Relaxed point defects in La2Ni3IrGe4 (P4mm)

Each is one defect in a periodic cell, named by the atoms that it adds and removes. Nearby atoms may have rearranged, and its site needn't be the most stable one. Unless it was free, the lattice is the bulk crystal's, which may come from another functional.

One La vacancy (Ge20Ir5La9Ni15), relaxed in r2SCAN:
49
Lattice="-4.2587 -8.5175 0 -8.5175 4.2587 0 8.5175 4.2587 -9.7088" pbc="T T T"
Ge 2.171 2.138 -8.492
Ge -2.117 -2.148 -8.403
Ge 2.137 -2.123 -8.417
Ge 6.381 2.131 -8.433
Ge -2.091 2.169 -8.393
Ni -2.283 0.01 -7.371
Ni 2.126 -4.261 -7.311
Ni 0.028 -2.21 -7.29
Ni -4.267 -2.09 -7.314
Ni 2.147 0.037 -7.312
Ni -4.246 2.081 -7.316
Ni 4.265 2.121 -7.283
Ni 0.098 2.165 -7.304
Ni 2.126 4.225 -7.277
Ni -2.125 4.306 -7.264
Ge -0.041 -0.012 -6.247
Ge 0.001 -4.289 -6.107
Ge -4.301 -0.007 -6.113
Ge -4.25 4.253 -6.131
Ge -0.004 4.277 -6.125
La -6.398 -2.136 -4.864
La -2.121 -2.129 -4.92
La 2.125 -2.106 -4.912
La -2.126 2.115 -4.922
La 2.115 2.122 -4.886
Ni -0.008 -0.002 -3.825
Ni -4.244 -4.281 -3.663
Ni -0.014 -4.238 -3.655
Ni -4.247 0.016 -3.675
Ni -4.283 4.234 -3.667
Ge -2.071 -0.001 -2.555
Ge -6.395 -4.31 -2.535
Ge -2.128 -4.264 -2.498
Ge -8.568 -2.128 -2.529
Ge -4.215 -2.134 -2.542
Ge 0.011 -2.06 -2.544
Ge -6.381 0.049 -2.532
Ge -4.263 2.125 -2.508
Ge -0.006 2.06 -2.538
Ge -6.461 4.268 -2.534
Ir -6.389 -2.132 -1.292
Ir -10.69 -2.165 -1.173
Ir -2.084 -2.091 -1.207
Ir -2.099 2.083 -1.193
Ir -6.419 2.18 -1.181
La -8.516 -4.256 -0.012
La -4.254 -4.26 -0.015
La -8.506 0.01 -0.013
La -4.258 -0.001 -0.02
